Relaxed structures from a DFT study of Ti at the coincidence interface of Ru(0001) with N-terminated TiN(111)

They can include metastable forms and reference structures, such as a clean host or a free molecule. Learned potentials proposed many of the starting structures, and made any amorphous part.

A slab (N52Ru95Ti40), relaxed in r2SCAN with the first 42 atoms held:
187
Lattice="10.8172 0 0 -5.4086 9.368 0 0 0 32.32" pbc="T T F"
Ti 9.144 0.447 12.426
Ti 2.055 4.119 12.426
Ti -0.004 6.265 12.419
Ti 2.906 6.959 12.419
Ti -2.037 8.423 12.426
Ti 0.85 9.132 12.419
Ti 4.148 1.972 12.506
Ti 7.049 2.635 12.461
Ti -0.861 3.333 12.506
Ti 4.997 4.84 12.461
Ti -2.885 5.514 12.461
Ti 5.874 7.683 12.506
Ti 1.251 1.207 12.551
N 6.66 4.33 13.327
N 5.814 1.442 13.391
N 8.689 2.129 13.389
N 3.739 3.672 13.389
N -1.234 5.041 13.391
N 4.582 6.506 13.391
N -3.267 7.187 13.389
N 2.965 0.698 13.546
N 0.834 2.946 13.546
N 1.654 5.78 13.539
N -0.399 7.939 13.539
N 2.498 8.637 13.539
N 5.362 9.345 13.546
Ru 1.289 4.349 15.199
Ru -1.455 8.971 15.199
Ru 3.919 9.037 15.199
Ru 2.671 1.917 15.264
Ru 5.382 1.933 15.306
Ru 8.087 2.047 15.318
Ru -0.074 2.081 15.264
Ru 3.969 4.234 15.318
Ru 6.66 4.33 15.319
Ru -1.444 4.422 15.306
Ru 2.573 6.64 15.287
Ru 5.222 6.634 15.306
Ru -2.895 6.707 15.318
Ru -0.114 6.713 15.287
Ru -4.252 8.99 15.264
Ru 1.293 9.004 15.287
N 0.007 0.008 6.517
N 2.911 0.729 6.517
N 5.824 1.448 6.505
N 8.743 2.166 6.507
N 0.835 2.884 6.517
N 3.744 3.607 6.507
N 6.66 4.33 6.499
N -1.245 5.047 6.505
N 1.667 5.767 6.503
N 4.581 6.494 6.506
N -3.325 7.216 6.507
N -0.417 7.935 6.503
N 2.502 8.655 6.503
Ti 1.251 7.452 7.243
Ti 4.575 0.246 7.26
Ti 7.489 0.969 7.253
Ti -0.415 1.687 7.272
Ti 2.5 2.409 7.272
Ti 5.41 3.131 7.253
Ti 8.322 3.848 7.252
Ti 0.421 4.567 7.26
Ti 3.334 5.292 7.253
Ti 6.245 6.011 7.252
Ti -1.662 6.728 7.253
Ti 4.165 8.176 7.26
Ti -3.741 8.893 7.272
N 9.162 0.487 8.803
N 1.251 1.207 8.825
N 4.157 1.929 8.804
N 7.078 2.651 8.794
N -0.827 3.363 8.804
N 2.08 4.084 8.803
N 4.997 4.807 8.794
N -2.913 5.531 8.794
N 0.001 6.249 8.787
N 2.918 6.971 8.788
N 5.832 7.698 8.805
N -2.081 8.418 8.803
N 0.834 9.137 8.788
Ti 0.008 0.006 9.946
Ti 2.912 0.732 9.946
Ti 5.809 1.436 9.916
Ti 8.737 2.157 9.917
Ti 0.833 2.884 9.946
Ti 3.739 3.617 9.918
Ti 6.659 4.33 9.887
Ti -1.226 5.04 9.916
Ti 1.672 5.783 9.904
Ti 4.578 6.514 9.916
Ti -3.315 7.215 9.917
Ti -0.405 7.922 9.905
Ti 2.486 8.652 9.905
N 4.578 0.24 11.142
N 7.492 0.962 11.126
N 5.407 3.124 11.11
N 8.33 3.847 11.11
N 0.425 4.571 11.142
N 3.326 5.293 11.126
N 6.242 6.018 11.11
N -1.657 6.735 11.126
N 1.251 7.452 11.138
N 4.159 8.178 11.142
N -0.404 1.688 11.176
N 2.495 2.399 11.176
N -3.747 8.902 11.176
Ru -0.105 0.438 17.335
Ru 2.594 0.417 17.334
Ru 5.296 0.413 17.346
Ru 8.015 0.429 17.337
Ru 1.26 2.765 17.337
Ru -0.086 5.107 17.347
Ru 2.603 5.103 17.336
Ru -1.46 7.457 17.336
Ru 1.25 7.454 17.334
Ru 3.949 7.468 17.347
Ru -1.436 2.777 17.366
Ru 3.951 2.752 17.365
Ru 6.664 2.775 17.383
Ru -2.812 5.113 17.374
Ru 5.308 5.103 17.373
Ru -4.174 7.465 17.363
Ru -0.096 1.992 19.488
Ru 2.603 1.981 19.488
Ru 5.312 1.982 19.482
Ru 8.016 1.992 19.482
Ru -1.453 4.338 19.491
Ru 1.257 4.327 19.474
Ru 3.958 4.322 19.491
Ru 6.66 4.33 19.492
Ru -2.812 6.673 19.482
Ru -0.104 6.671 19.468
Ru 2.602 6.668 19.468
Ru 5.298 6.668 19.481
Ru -4.165 9.015 19.491
Ru -1.459 9.008 19.469
Ru 1.252 9.015 19.473
Ru 3.953 9.018 19.469
Ru -0.105 0.426 21.636
Ru 2.604 0.427 21.635
Ru 5.312 0.422 21.627
Ru 8.006 0.421 21.622
Ru -1.454 2.776 21.624
Ru 1.249 2.773 21.637
Ru 3.953 2.772 21.624
Ru -2.802 5.109 21.629
Ru -0.102 5.113 21.643
Ru 2.6 5.111 21.639
Ru 5.3 5.108 21.629
Ru -4.161 7.454 21.63
Ru -1.451 7.455 21.63
Ru 1.249 7.455 21.633
Ru 3.948 7.453 21.632
Ru 6.659 2.768 21.654
Ru -0.102 1.988 23.759
Ru 2.598 1.988 23.76
Ru 5.312 1.992 23.771
Ru 8.003 1.992 23.77
Ru -1.462 4.326 23.784
Ru 1.248 4.33 23.771
Ru 3.959 4.325 23.785
Ru 6.657 4.321 23.775
Ru -2.807 6.675 23.758
Ru -0.103 6.672 23.772
Ru 2.599 6.671 23.772
Ru 5.302 6.674 23.757
Ru -4.161 9.014 23.761
Ru -1.457 9.012 23.756
Ru 1.249 9.021 23.782
Ru 3.952 9.012 23.755
Ru -0.118 0.435 25.802
Ru 2.617 0.437 25.802
Ru 5.279 0.379 25.818
Ru 8.038 0.377 25.818
Ru -1.399 2.769 25.818
Ru 1.249 2.77 25.819
Ru 3.898 2.767 25.818
Ru -0.121 5.103 25.827
Ru 2.619 5.101 25.825
Ru -2.778 5.161 25.818
Ru 5.278 5.16 25.818
Ru -4.161 7.435 25.799
Ru -1.451 7.453 25.816
Ru 1.249 7.474 25.823
Ru 3.949 7.451 25.817
Ti 6.658 2.77 25.899

A slab (N52Ru95Ti40), relaxed in r2SCAN with the first 42 atoms held:
187
Lattice="10.8172 0 0 -5.4086 9.368 0 0 0 32.32" pbc="T T F"
Ti 9.144 0.447 12.426
Ti 2.055 4.119 12.426
Ti -0.004 6.265 12.419
Ti 2.906 6.959 12.419
Ti -2.037 8.423 12.426
Ti 0.85 9.132 12.419
Ti 4.148 1.972 12.506
Ti 7.049 2.635 12.461
Ti -0.861 3.333 12.506
Ti 4.997 4.84 12.461
Ti -2.885 5.514 12.461
Ti 5.874 7.683 12.506
Ti 1.251 1.207 12.551
N 6.66 4.33 13.327
N 5.814 1.442 13.391
N 8.689 2.129 13.389
N 3.739 3.672 13.389
N -1.234 5.041 13.391
N 4.582 6.506 13.391
N -3.267 7.187 13.389
N 2.965 0.698 13.546
N 0.834 2.946 13.546
N 1.654 5.78 13.539
N -0.399 7.939 13.539
N 2.498 8.637 13.539
N 5.362 9.345 13.546
Ru 1.289 4.349 15.199
Ru -1.455 8.971 15.199
Ru 3.919 9.037 15.199
Ru 2.671 1.917 15.264
Ru 5.382 1.933 15.306
Ru 8.087 2.047 15.318
Ru -0.074 2.081 15.264
Ru 3.969 4.234 15.318
Ru 6.66 4.33 15.319
Ru -1.444 4.422 15.306
Ru 2.573 6.64 15.287
Ru 5.222 6.634 15.306
Ru -2.895 6.707 15.318
Ru -0.114 6.713 15.287
Ru -4.252 8.99 15.264
Ru 1.293 9.004 15.287
Ti 7.077 2.646 5.45
N 5.935 1.548 6.397
N 8.598 2.205 6.399
N 6.696 4.183 6.396
N -0.003 0.025 6.487
N 2.933 0.726 6.488
N 0.807 2.868 6.491
N 3.758 3.596 6.537
N -1.258 5.038 6.534
N 1.668 5.764 6.474
N 4.609 6.473 6.481
N -3.337 7.194 6.479
N -0.413 7.963 6.474
N 2.505 8.668 6.528
Ti 4.565 0.239 7.292
Ti -0.407 1.679 7.295
Ti 2.472 2.39 7.283
Ti 0.444 4.567 7.279
Ti 3.325 5.306 7.271
Ti 6.25 6.015 7.28
Ti -1.658 6.759 7.262
Ti 1.242 7.433 7.261
Ti 4.191 8.157 7.272
Ti -3.742 8.89 7.262
Ti 7.523 0.834 7.508
Ti 5.28 3.159 7.51
Ti 8.425 3.938 7.511
N 5.013 4.804 8.748
N -2.92 5.527 8.747
N 5.832 7.688 8.74
N -2.073 8.417 8.735
N 0.828 9.146 8.736
N 9.163 0.493 8.753
N 1.244 1.209 8.759
N 4.164 1.92 8.753
N 7.076 2.65 8.844
N -0.838 3.351 8.755
N 2.064 4.086 8.773
N 0.012 6.261 8.754
N 2.924 6.955 8.755
Ti 2.908 0.757 9.939
Ti 0.8 2.895 9.945
Ti -1.21 5.067 9.95
Ti 1.672 5.786 9.912
Ti 4.579 6.479 9.914
Ti -3.29 7.215 9.908
Ti -0.376 7.944 9.909
Ti 5.402 9.355 9.938
Ti 5.826 1.442 9.972
Ti 8.725 2.155 9.976
Ti 3.705 3.611 9.957
Ti 6.661 4.311 9.956
Ti 2.495 8.624 9.95
N 4.568 0.24 11.141
N 7.493 0.953 11.146
N 5.397 3.129 11.126
N 8.337 3.854 11.124
N 3.321 5.295 11.132
N 6.247 6.025 11.104
N -1.655 6.745 11.126
N 1.25 7.443 11.149
N 4.17 8.167 11.143
N -0.399 1.68 11.174
N 2.483 2.393 11.179
N 0.426 4.575 11.15
N -3.748 8.9 11.159
Ru -0.106 0.437 17.336
Ru 2.594 0.418 17.337
Ru 5.295 0.413 17.345
Ru 8.015 0.429 17.336
Ru 1.26 2.764 17.335
Ru -0.086 5.106 17.346
Ru 2.605 5.102 17.337
Ru -1.46 7.456 17.334
Ru 1.25 7.454 17.334
Ru 3.948 7.469 17.345
Ru -1.437 2.776 17.364
Ru 3.951 2.751 17.364
Ru 6.662 2.775 17.382
Ru -2.814 5.111 17.372
Ru 5.308 5.102 17.372
Ru -4.174 7.463 17.365
Ru -0.097 1.992 19.491
Ru 2.602 1.981 19.489
Ru 5.312 1.982 19.482
Ru 8.014 1.993 19.482
Ru -1.454 4.337 19.497
Ru 1.256 4.326 19.47
Ru 3.958 4.321 19.499
Ru 6.659 4.329 19.493
Ru -2.813 6.671 19.483
Ru -0.106 6.67 19.464
Ru 2.602 6.668 19.465
Ru 5.297 6.666 19.484
Ru -4.166 9.014 19.488
Ru -1.459 9.007 19.47
Ru 1.251 9.015 19.479
Ru 3.952 9.017 19.47
Ru -0.11 0.427 21.637
Ru 2.605 0.427 21.636
Ru 5.302 0.431 21.636
Ru 8.01 0.43 21.632
Ru -1.461 2.764 21.633
Ru 1.247 2.771 21.632
Ru 3.957 2.76 21.633
Ru 6.656 2.766 21.646
Ru -2.816 5.109 21.638
Ru -0.103 5.112 21.636
Ru 2.598 5.11 21.633
Ru 5.31 5.107 21.639
Ru -4.162 7.449 21.631
Ru -1.453 7.454 21.625
Ru 1.247 7.453 21.626
Ru 3.947 7.452 21.628
Ru -4.162 9.013 23.743
Ru -0.096 1.985 23.766
Ru 2.587 1.983 23.766
Ru 5.341 2.006 23.778
Ru 7.97 2.008 23.777
Ru -1.462 4.326 23.768
Ru 1.246 4.334 23.763
Ru 3.955 4.324 23.768
Ru 6.655 4.283 23.781
Ru -2.807 6.682 23.763
Ru -0.1 6.668 23.763
Ru 2.593 6.667 23.764
Ru 5.299 6.682 23.764
Ru -1.466 9.004 23.762
Ru 1.246 9.017 23.765
Ru 3.956 9.005 23.762
Ru -0.093 0.419 25.804
Ru 2.586 0.418 25.805
Ru 5.269 0.409 25.787
Ru 8.041 0.409 25.787
Ru -1.428 2.743 25.786
Ru 3.918 2.741 25.787
Ru 1.247 2.769 25.803
Ru -0.096 5.118 25.819
Ru 2.587 5.114 25.818
Ru 5.31 5.148 25.786
Ru -2.814 5.152 25.786
Ru 1.246 7.439 25.816
Ru -4.162 7.466 25.801
Ru -1.453 7.451 25.8
Ru 3.946 7.45 25.801

A slab (N52Ru95Ti40), relaxed in r2SCAN with the first 42 atoms held:
187
Lattice="10.8172 0 0 -5.4086 9.368 0 0 0 32.32" pbc="T T F"
Ti 9.144 0.447 12.426
Ti 2.055 4.119 12.426
Ti -0.004 6.265 12.419
Ti 2.906 6.959 12.419
Ti -2.037 8.423 12.426
Ti 0.85 9.132 12.419
Ti 4.148 1.972 12.506
Ti 7.049 2.635 12.461
Ti -0.861 3.333 12.506
Ti 4.997 4.84 12.461
Ti -2.885 5.514 12.461
Ti 5.874 7.683 12.506
Ti 1.251 1.207 12.551
N 6.66 4.33 13.327
N 5.814 1.442 13.391
N 8.689 2.129 13.389
N 3.739 3.672 13.389
N -1.234 5.041 13.391
N 4.582 6.506 13.391
N -3.267 7.187 13.389
N 2.965 0.698 13.546
N 0.834 2.946 13.546
N 1.654 5.78 13.539
N -0.399 7.939 13.539
N 2.498 8.637 13.539
N 5.362 9.345 13.546
Ru 1.289 4.349 15.199
Ru -1.455 8.971 15.199
Ru 3.919 9.037 15.199
Ru 2.671 1.917 15.264
Ru 5.382 1.933 15.306
Ru 8.087 2.047 15.318
Ru -0.074 2.081 15.264
Ru 3.969 4.234 15.318
Ru 6.66 4.33 15.319
Ru -1.444 4.422 15.306
Ru 2.573 6.64 15.287
Ru 5.222 6.634 15.306
Ru -2.895 6.707 15.318
Ru -0.114 6.713 15.287
Ru -4.252 8.99 15.264
Ru 1.293 9.004 15.287
N 0.007 0.008 6.517
N 2.911 0.729 6.517
N 5.825 1.448 6.505
N 8.743 2.166 6.507
N 0.835 2.884 6.517
N 3.744 3.607 6.507
N 6.66 4.33 6.499
N -1.244 5.047 6.505
N 1.667 5.767 6.503
N 4.582 6.494 6.505
N -3.325 7.216 6.507
N -0.416 7.935 6.503
N 2.503 8.655 6.503
Ti 1.251 7.452 7.244
Ti 4.576 0.246 7.26
Ti 7.489 0.969 7.253
Ti -0.414 1.687 7.272
Ti 2.5 2.409 7.272
Ti 5.411 3.131 7.253
Ti 8.323 3.848 7.252
Ti 0.421 4.567 7.26
Ti 3.335 5.292 7.253
Ti 6.246 6.011 7.252
Ti -1.662 6.728 7.253
Ti 4.165 8.176 7.26
Ti -3.74 8.893 7.272
N 9.162 0.487 8.803
N 1.251 1.207 8.825
N 4.157 1.929 8.804
N 7.078 2.651 8.793
N -0.827 3.363 8.804
N 2.081 4.084 8.803
N 4.997 4.807 8.793
N -2.913 5.531 8.793
N 0.001 6.249 8.787
N 2.918 6.971 8.788
N 5.832 7.698 8.804
N -2.081 8.418 8.803
N 0.834 9.136 8.788
Ti 0.009 0.006 9.946
Ti 2.913 0.732 9.945
Ti 5.809 1.435 9.916
Ti 8.737 2.157 9.916
Ti 0.833 2.884 9.945
Ti 3.74 3.617 9.917
Ti 6.66 4.33 9.888
Ti -1.226 5.04 9.916
Ti 1.672 5.783 9.904
Ti 4.578 6.513 9.916
Ti -3.314 7.215 9.916
Ti -0.405 7.922 9.905
Ti 2.486 8.652 9.905
N 4.578 0.24 11.143
N 7.492 0.962 11.126
N 5.407 3.124 11.11
N 8.33 3.847 11.11
N 0.425 4.571 11.142
N 3.327 5.293 11.126
N 6.242 6.018 11.11
N -1.657 6.735 11.126
N 1.251 7.452 11.138
N 4.159 8.178 11.142
N -0.403 1.688 11.176
N 2.495 2.399 11.176
N -3.747 8.902 11.176
Ru -0.107 0.435 17.342
Ru 2.597 0.419 17.334
Ru 5.294 0.415 17.343
Ru 8.02 0.429 17.34
Ru 1.263 2.768 17.332
Ru -0.084 5.107 17.347
Ru 2.603 5.103 17.333
Ru -1.459 7.457 17.336
Ru 1.252 7.453 17.339
Ru -1.436 2.775 17.37
Ru 3.952 2.751 17.365
Ru 6.665 2.777 17.37
Ru -2.813 5.112 17.373
Ru 5.311 5.103 17.37
Ru -4.172 7.465 17.369
Ru 3.951 7.474 17.351
Ru -0.094 1.996 19.484
Ru 2.607 1.982 19.486
Ru 5.314 1.985 19.48
Ru 8.016 1.998 19.477
Ru -1.452 4.338 19.486
Ru 1.259 4.328 19.471
Ru 3.96 4.322 19.481
Ru 6.661 4.331 19.493
Ru -2.81 6.672 19.486
Ru -0.104 6.672 19.467
Ru 2.602 6.667 19.459
Ru 5.306 6.666 19.477
Ru -4.158 9.015 19.483
Ru -1.457 9.011 19.471
Ru 1.25 9.014 19.458
Ru 3.955 9.022 19.502
Ru -0.093 0.431 21.622
Ru 2.605 0.429 21.639
Ru 5.31 0.425 21.636
Ru 8.003 0.43 21.612
Ru -1.45 2.76 21.633
Ru 1.252 2.77 21.639
Ru 3.955 2.768 21.638
Ru 6.662 2.768 21.637
Ru -2.805 5.112 21.64
Ru -0.097 5.114 21.637
Ru 2.602 5.114 21.631
Ru 5.306 5.114 21.637
Ru 3.953 7.445 21.615
Ru -4.167 7.461 21.633
Ru -1.449 7.459 21.633
Ru 1.26 7.459 21.625
Ru -0.097 2.008 23.777
Ru 2.603 1.989 23.776
Ru 5.308 1.989 23.774
Ru 8.012 2.007 23.775
Ru -1.451 4.326 23.762
Ru 1.256 4.329 23.772
Ru 3.955 4.331 23.772
Ru 6.657 4.33 23.776
Ru -2.808 6.677 23.762
Ru -0.096 6.677 23.761
Ru 2.588 6.662 23.772
Ru 5.322 6.663 23.775
Ru -4.139 9.008 23.777
Ru -1.453 9.019 23.772
Ru 1.236 9.007 23.773
Ti 3.956 9.016 23.822
Ru -0.09 0.432 25.827
Ru 2.613 0.426 25.82
Ru 5.306 0.421 25.817
Ru 8.006 0.432 25.824
Ru -1.452 2.781 25.811
Ru 1.254 2.779 25.82
Ru 3.958 2.77 25.82
Ru 6.665 2.778 25.816
Ru -2.796 5.117 25.81
Ru -0.102 5.119 25.811
Ru 2.597 5.11 25.817
Ru 5.317 5.11 25.815
Ru -4.148 7.45 25.81
Ru -1.448 7.448 25.811
Ru 1.243 7.447 25.809
Ru 3.956 7.445 25.824
